Relaxed structures from a DFT study of these cases, among others:
- a parallel bilayer of SnSe2 on GaSe in AbbA BcA stacking; sites lettered from the bottom, anions in capitals, strained to a common lattice
- a parallel bilayer of SnSe2 on GaSe in AbbA CaB stacking; sites lettered from the bottom, anions in capitals, strained to a common lattice
- a parallel bilayer of SnSe2 on GaSe midway between AbbA BcA and AbbA CaB stacking; sites lettered from the bottom, anions in capitals, strained to a common lattice
- a parallel bilayer of SnSe2 on GaSe in AbbA AbC stacking; sites lettered from the bottom, anions in capitals, strained to a common lattice
- a parallel bilayer of SnSe2 on GaSe sliding from AbbA BcA to AbbA CaB stacking; sites lettered from the bottom, anions in capitals, strained to a common lattice
- a parallel bilayer of SnSe2 on GaSe with its upper layer shifted 1/6 of the cell's long diagonal from AbbA AbC stacking; sites lettered from the bottom, anions in capitals, strained to a common lattice
- a parallel bilayer of SnSe2 on GaSe with its upper layer shifted 5/12 of the cell's long diagonal from AbbA AbC stacking; sites lettered from the bottom, anions in capitals, strained to a common lattice
- a parallel bilayer of SnSe2 on GaSe with its upper layer shifted 7/12 of the cell's long diagonal from AbbA AbC stacking; sites lettered from the bottom, anions in capitals, strained to a common lattice

They can include metastable forms, forms that only their symmetry keeps from distorting, and reference structures, such as a clean host or a free molecule. Many lattices were held, and may come from another functional.

A free-standing sheet (2 Se and 1 Sn atoms), relaxed in r2SCAN+rVV10:
3
Lattice="3.3276 -1.9078 0 3.3276 1.9078 0 0 0 18" pbc="T T F"
Se 0.001 0 7.425
Sn 2.218 0 9
Se 4.436 0 10.575

A free-standing sheet (2 Ga and 2 Se atoms), relaxed in r2SCAN+rVV10:
4
Lattice="3.274 -1.8902 0 3.274 1.8902 0 0 0 19" pbc="T T F"
Se 0 0 7.133
Ga 2.183 0 8.283
Ga 2.183 0 10.717
Se 0 0 11.867

A free-standing sheet (2 Se and 1 Sn atoms), relaxed in r2SCAN+rVV10:
3
Lattice="3.274 -1.8902 0 3.274 1.8902 0 0 0 18" pbc="T T F"
Se 0 0 7.409
Sn 2.183 0 9
Se 4.365 0 10.591

A free-standing sheet (2 Ga, 4 Se and 1 Sn atoms), relaxed in r2SCAN+rVV10:
7
Lattice="3.274 -1.8902 0 3.274 1.8902 0 0 0 26" pbc="T T F"
Se 0 0 7.103
Ga 2.183 0 8.253
Ga 2.183 0 10.686
Se 0 0 11.836
Se 0 0 15.736
Sn 2.183 0 17.33
Se 4.365 0 18.922

A free-standing sheet (2 Ga, 4 Se and 1 Sn atoms), relaxed in r2SCAN+rVV10 with the layers' lateral shift held:
7
Lattice="3.274 -1.8902 0 3.274 1.8902 0 0 0 26" pbc="T T F"
Se 0.011 0 7.238
Ga 2.194 0 8.387
Ga 2.174 0 10.821
Se 6.535 0 11.97
Se 1.102 0 15.584
Sn 3.27 0 17.178
Se 5.449 0 18.77

A free-standing sheet (2 Ga, 4 Se and 1 Sn atoms), relaxed in r2SCAN+rVV10:
7
Lattice="3.274 -1.8902 0 3.274 1.8902 0 0 0 26" pbc="T T F"
Se 0 0 7.435
Ga 2.183 0 8.584
Ga 2.183 0 11.018
Se 0 0 12.168
Se 2.183 0 15.412
Sn 4.365 0 17.005
Se 0 0 18.596

A free-standing sheet (2 Ga, 4 Se and 1 Sn atoms), relaxed in r2SCAN+rVV10 with the layers' lateral shift held:
7
Lattice="3.274 -1.8902 0 3.274 1.8902 0 0 0 26" pbc="T T F"
Se 6.542 0 7.399
Ga 2.177 0 8.548
Ga 2.188 0 10.982
Se 0.006 0 12.132
Se 2.72 0 15.436
Sn 4.914 0 17.029
Se 0.551 0 18.62

A free-standing sheet (2 Ga, 4 Se and 1 Sn atoms), relaxed in r2SCAN+rVV10 with the layers' lateral shift held:
7
Lattice="3.274 -1.8902 0 3.274 1.8902 0 0 0 26" pbc="T T F"
Se 6.546 0 7.372
Ga 2.18 0 8.522
Ga 2.186 0 10.955
Se 0.001 0 12.105
Se 3.267 0 15.464
Sn 5.459 0 17.057
Se 1.096 0 18.648

A free-standing sheet (2 Ga, 4 Se and 1 Sn atoms), relaxed in r2SCAN+rVV10 with the layers' lateral shift held:
7
Lattice="3.274 -1.8902 0 3.274 1.8902 0 0 0 26" pbc="T T F"
Se 0.003 0 7.395
Ga 2.185 0 8.544
Ga 2.182 0 10.978
Se 6.544 0 12.127
Se 3.819 0 15.442
Sn 6.002 0 17.035
Se 1.638 0 18.625

A free-standing sheet (2 Ga, 4 Se and 1 Sn atoms), relaxed in r2SCAN+rVV10:
7
Lattice="3.274 -1.8902 0 3.274 1.8902 0 0 0 26" pbc="T T F"
Se 0 0 7.434
Ga 2.183 0 8.584
Ga 2.183 0 11.017
Se 0 0 12.166
Se 4.365 0 15.414
Sn 0 0 17.006
Se 2.183 0 18.596

A free-standing sheet (2 Ga, 4 Se and 1 Sn atoms), relaxed in r2SCAN+rVV10 with the layers' lateral shift held:
7
Lattice="3.274 -1.8902 0 3.274 1.8902 0 0 0 26" pbc="T T F"
Se 6.539 0 7.232
Ga 2.174 0 8.381
Ga 2.189 0 10.815
Se 0.011 0 11.964
Se 5.449 0 15.592
Sn 1.094 0 17.186
Se 3.279 0 18.777

A free-standing sheet (2 Se and 1 Sn atoms), relaxed in rev-vdW-DF2:
3
Lattice="3.3474 -1.9192 0 3.3474 1.9192 0 0 0 18" pbc="T T F"
Se 0.001 0 7.4
Sn 2.232 0 9
Se 4.463 0 10.6

A free-standing sheet (2 Ga and 2 Se atoms), relaxed in rev-vdW-DF2:
4
Lattice="3.2983 -1.9043 0 3.2983 1.9043 0 0 0 19" pbc="T T F"
Se 0 0 7.103
Ga 2.199 0 8.274
Ga 2.199 0 10.726
Se 0 0 11.897

A free-standing sheet (2 Se and 1 Sn atoms), relaxed in rev-vdW-DF2:
3
Lattice="3.2983 -1.9043 0 3.2983 1.9043 0 0 0 18" pbc="T T F"
Se 0 0 7.386
Sn 2.199 0 9
Se 4.398 0 10.614

A free-standing sheet (2 Ga, 4 Se and 1 Sn atoms), relaxed in rev-vdW-DF2:
7
Lattice="3.2983 -1.9043 0 3.2983 1.9043 0 0 0 26" pbc="T T F"
Se 0 0 7.09
Ga 2.199 0 8.261
Ga 2.199 0 10.713
Se 0 0 11.886
Se 0 0 15.689
Sn 2.199 0 17.307
Se 4.398 0 18.922

A free-standing sheet (2 Ga, 4 Se and 1 Sn atoms), relaxed in rev-vdW-DF2 with the layers' lateral shift held:
7
Lattice="3.2983 -1.9043 0 3.2983 1.9043 0 0 0 26" pbc="T T F"
Se 0.014 0 7.224
Ga 2.212 0 8.396
Ga 2.187 0 10.848
Se 6.581 0 12.021
Se 1.114 0 15.537
Sn 3.294 0 17.155
Se 5.488 0 18.769

A free-standing sheet (2 Ga, 4 Se and 1 Sn atoms), relaxed in rev-vdW-DF2:
7
Lattice="3.2983 -1.9043 0 3.2983 1.9043 0 0 0 26" pbc="T T F"
Se 0 0 7.425
Ga 2.199 0 8.596
Ga 2.199 0 11.049
Se 0 0 12.224
Se 2.199 0 15.362
Sn 4.398 0 16.978
Se 0 0 18.591

A free-standing sheet (2 Ga, 4 Se and 1 Sn atoms), relaxed in rev-vdW-DF2 with the layers' lateral shift held:
7
Lattice="3.2983 -1.9043 0 3.2983 1.9043 0 0 0 26" pbc="T T F"
Se 6.589 0 7.394
Ga 2.191 0 8.566
Ga 2.207 0 11.019
Se 0.008 0 12.192
Se 2.738 0 15.378
Sn 4.951 0 16.995
Se 0.557 0 18.608

A free-standing sheet (2 Ga, 4 Se and 1 Sn atoms), relaxed in rev-vdW-DF2 with the layers' lateral shift held:
7
Lattice="3.2983 -1.9043 0 3.2983 1.9043 0 0 0 26" pbc="T T F"
Se 6.593 0 7.365
Ga 2.195 0 8.536
Ga 2.203 0 10.989
Se 0.002 0 12.162
Se 3.29 0 15.409
Sn 5.5 0 17.027
Se 1.106 0 18.64

A free-standing sheet (2 Ga, 4 Se and 1 Sn atoms), relaxed in rev-vdW-DF2 with the layers' lateral shift held:
7
Lattice="3.2983 -1.9043 0 3.2983 1.9043 0 0 0 26" pbc="T T F"
Se 0.004 0 7.394
Ga 2.202 0 8.565
Ga 2.197 0 11.018
Se 6.591 0 12.19
Se 3.847 0 15.379
Sn 6.047 0 16.996
Se 1.651 0 18.609

A free-standing sheet (2 Ga, 4 Se and 1 Sn atoms), relaxed in rev-vdW-DF2:
7
Lattice="3.2983 -1.9043 0 3.2983 1.9043 0 0 0 26" pbc="T T F"
Se 0 0 7.429
Ga 2.199 0 8.599
Ga 2.199 0 11.052
Se 0 0 12.225
Se 4.398 0 15.358
Sn 0 0 16.975
Se 2.199 0 18.587

A free-standing sheet (2 Ga, 4 Se and 1 Sn atoms), relaxed in rev-vdW-DF2 with the layers' lateral shift held:
7
Lattice="3.2983 -1.9043 0 3.2983 1.9043 0 0 0 26" pbc="T T F"
Se 6.586 0 7.219
Ga 2.188 0 8.39
Ga 2.207 0 10.842
Se 0.013 0 12.014
Se 5.489 0 15.545
Sn 1.103 0 17.163
Se 3.303 0 18.777

A free-standing sheet (2 Se and 1 Sn atoms), relaxed in optB86b-vdW:
3
Lattice="3.3409 -1.9155 0 3.3409 1.9155 0 0 0 18" pbc="T T F"
Se 0.001 0 7.4
Sn 2.227 0 9
Se 4.454 0 10.6

A free-standing sheet (2 Ga and 2 Se atoms), relaxed in optB86b-vdW:
4
Lattice="3.2909 -1.9 0 3.2909 1.9 0 0 0 19" pbc="T T F"
Se 0 0 7.103
Ga 2.194 0 8.276
Ga 2.194 0 10.724
Se 0 0 11.897

A free-standing sheet (2 Se and 1 Sn atoms), relaxed in optB86b-vdW:
3
Lattice="3.2909 -1.9 0 3.2909 1.9 0 0 0 18" pbc="T T F"
Se 0 0 7.386
Sn 2.194 0 9
Se 4.388 0 10.614

A free-standing sheet (2 Ga, 4 Se and 1 Sn atoms), relaxed in optB86b-vdW:
7
Lattice="3.2909 -1.9 0 3.2909 1.9 0 0 0 26" pbc="T T F"
Se 0 0 7.091
Ga 2.194 0 8.265
Ga 2.194 0 10.712
Se 0 0 11.887
Se 0 0 15.685
Sn 2.194 0 17.304
Se 4.388 0 18.919

A free-standing sheet (2 Ga, 4 Se and 1 Sn atoms), relaxed in optB86b-vdW with the layers' lateral shift held:
7
Lattice="3.2909 -1.9 0 3.2909 1.9 0 0 0 26" pbc="T T F"
Se 0.015 0 7.225
Ga 2.208 0 8.398
Ga 2.182 0 10.846
Se 6.565 0 12.021
Se 1.111 0 15.534
Sn 3.286 0 17.153
Se 5.475 0 18.768

A free-standing sheet (2 Ga, 4 Se and 1 Sn atoms), relaxed in optB86b-vdW:
7
Lattice="3.2909 -1.9 0 3.2909 1.9 0 0 0 26" pbc="T T F"
Se 0 0 7.423
Ga 2.194 0 8.597
Ga 2.194 0 11.046
Se 0 0 12.222
Se 2.194 0 15.361
Sn 4.388 0 16.978
Se 0 0 18.592

A free-standing sheet (2 Ga, 4 Se and 1 Sn atoms), relaxed in optB86b-vdW with the layers' lateral shift held:
7
Lattice="3.2909 -1.9 0 3.2909 1.9 0 0 0 26" pbc="T T F"
Se 6.573 0 7.392
Ga 2.186 0 8.566
Ga 2.202 0 11.014
Se 0.009 0 12.19
Se 2.732 0 15.379
Sn 4.94 0 16.996
Se 0.556 0 18.61

A free-standing sheet (2 Ga, 4 Se and 1 Sn atoms), relaxed in optB86b-vdW with the layers' lateral shift held:
7
Lattice="3.2909 -1.9 0 3.2909 1.9 0 0 0 26" pbc="T T F"
Se 6.578 0 7.363
Ga 2.19 0 8.536
Ga 2.198 0 10.984
Se 0.003 0 12.16
Se 3.282 0 15.41
Sn 5.487 0 17.028
Se 1.103 0 18.642

A free-standing sheet (2 Ga, 4 Se and 1 Sn atoms), relaxed in optB86b-vdW with the layers' lateral shift held:
7
Lattice="3.2909 -1.9 0 3.2909 1.9 0 0 0 26" pbc="T T F"
Se 0.004 0 7.391
Ga 2.198 0 8.564
Ga 2.192 0 11.013
Se 6.576 0 12.187
Se 3.838 0 15.381
Sn 6.033 0 16.999
Se 1.647 0 18.612

A free-standing sheet (2 Ga, 4 Se and 1 Sn atoms), relaxed in optB86b-vdW:
7
Lattice="3.2909 -1.9 0 3.2909 1.9 0 0 0 26" pbc="T T F"
Se 0 0 7.427
Ga 2.194 0 8.6
Ga 2.194 0 11.048
Se 0 0 12.222
Se 4.388 0 15.358
Sn 0 0 16.975
Se 2.194 0 18.589

A free-standing sheet (2 Ga, 4 Se and 1 Sn atoms), relaxed in optB86b-vdW with the layers' lateral shift held:
7
Lattice="3.2909 -1.9 0 3.2909 1.9 0 0 0 26" pbc="T T F"
Se 6.57 0 7.22
Ga 2.183 0 8.393
Ga 2.203 0 10.841
Se 0.014 0 12.015
Se 5.477 0 15.542
Sn 1.1 0 17.161
Se 3.296 0 18.775

A free-standing sheet (2 Se and 1 Sn atoms), relaxed in LDA:
3
Lattice="3.2888 -1.8856 0 3.2888 1.8856 0 0 0 18" pbc="T T F"
Se 0.001 0 7.422
Sn 2.193 0 9
Se 4.384 0 10.578

A free-standing sheet (2 Ga and 2 Se atoms), relaxed in LDA:
4
Lattice="3.2356 -1.8681 0 3.2356 1.8681 0 0 0 19" pbc="T T F"
Se 0 0 7.144
Ga 2.157 0 8.298
Ga 2.157 0 10.702
Se 0 0 11.856

A free-standing sheet (2 Se and 1 Sn atoms), relaxed in LDA:
3
Lattice="3.2356 -1.8681 0 3.2356 1.8681 0 0 0 18" pbc="T T F"
Se 0 0 7.406
Sn 2.157 0 9
Se 4.314 0 10.594

A free-standing sheet (2 Ga, 4 Se and 1 Sn atoms), relaxed in LDA:
7
Lattice="3.2356 -1.8681 0 3.2356 1.8681 0 0 0 26" pbc="T T F"
Se 0 0 7.179
Ga 2.157 0 8.332
Ga 2.157 0 10.737
Se 0 0 11.891
Se 0 0 15.629
Sn 2.157 0 17.228
Se 4.314 0 18.823

A free-standing sheet (2 Ga, 4 Se and 1 Sn atoms), relaxed in LDA with the layers' lateral shift held:
7
Lattice="3.2356 -1.8681 0 3.2356 1.8681 0 0 0 26" pbc="T T F"
Se 0.009 0 7.318
Ga 2.166 0 8.471
Ga 2.15 0 10.876
Se 6.461 0 12.031
Se 1.09 0 15.469
Sn 3.232 0 17.069
Se 5.386 0 18.664

A free-standing sheet (2 Ga, 4 Se and 1 Sn atoms), relaxed in LDA:
7
Lattice="3.2356 -1.8681 0 3.2356 1.8681 0 0 0 26" pbc="T T F"
Se 0 0 7.539
Ga 2.157 0 8.692
Ga 2.157 0 11.099
Se 0 0 12.257
Se 2.157 0 15.261
Sn 4.314 0 16.86
Se 0 0 18.454

A free-standing sheet (2 Ga, 4 Se and 1 Sn atoms), relaxed in LDA with the layers' lateral shift held:
7
Lattice="3.2356 -1.8681 0 3.2356 1.8681 0 0 0 26" pbc="T T F"
Se 6.465 0 7.502
Ga 2.151 0 8.656
Ga 2.163 0 11.061
Se 0.007 0 12.219
Se 2.685 0 15.287
Sn 4.857 0 16.886
Se 0.547 0 18.48

A free-standing sheet (2 Ga, 4 Se and 1 Sn atoms), relaxed in LDA with the layers' lateral shift held:
7
Lattice="3.2356 -1.8681 0 3.2356 1.8681 0 0 0 26" pbc="T T F"
Se 6.468 0 7.472
Ga 2.154 0 8.625
Ga 2.161 0 11.031
Se 0.003 0 12.187
Se 3.226 0 15.32
Sn 5.396 0 16.919
Se 1.085 0 18.513

A free-standing sheet (2 Ga, 4 Se and 1 Sn atoms), relaxed in LDA with the layers' lateral shift held:
7
Lattice="3.2356 -1.8681 0 3.2356 1.8681 0 0 0 26" pbc="T T F"
Se 0.002 0 7.499
Ga 2.159 0 8.652
Ga 2.157 0 11.057
Se 6.468 0 12.213
Se 3.772 0 15.293
Sn 5.932 0 16.892
Se 1.62 0 18.486

A free-standing sheet (2 Ga, 4 Se and 1 Sn atoms), relaxed in LDA:
7
Lattice="3.2356 -1.8681 0 3.2356 1.8681 0 0 0 26" pbc="T T F"
Se 0 0 7.546
Ga 2.157 0 8.7
Ga 2.157 0 11.105
Se 0 0 12.261
Se 4.314 0 15.253
Sn 0 0 16.852
Se 2.157 0 18.445

A free-standing sheet (2 Ga, 4 Se and 1 Sn atoms), relaxed in LDA with the layers' lateral shift held:
7
Lattice="3.2356 -1.8681 0 3.2356 1.8681 0 0 0 26" pbc="T T F"
Se 6.465 0 7.308
Ga 2.151 0 8.461
Ga 2.161 0 10.867
Se 0.007 0 12.021
Se 5.387 0 15.482
Sn 1.081 0 17.082
Se 3.239 0 18.677

A free-standing sheet (2 Ga, 4 Se and 1 Sn atoms), relaxed in r2SCAN+rVV10 with the layers' lateral shift held:
7
Lattice="3.274 -1.8902 0 3.274 1.8902 0 0 0 26" pbc="T T F"
Se 3.272 1.88 7.315
Ga 2.18 -0.01 8.465
Ga 2.185 0.008 10.898
Se 3.276 -1.877 12.048
Se 3.269 0.462 15.516
Sn 5.458 0.476 17.109
Se 1.094 0.48 18.701
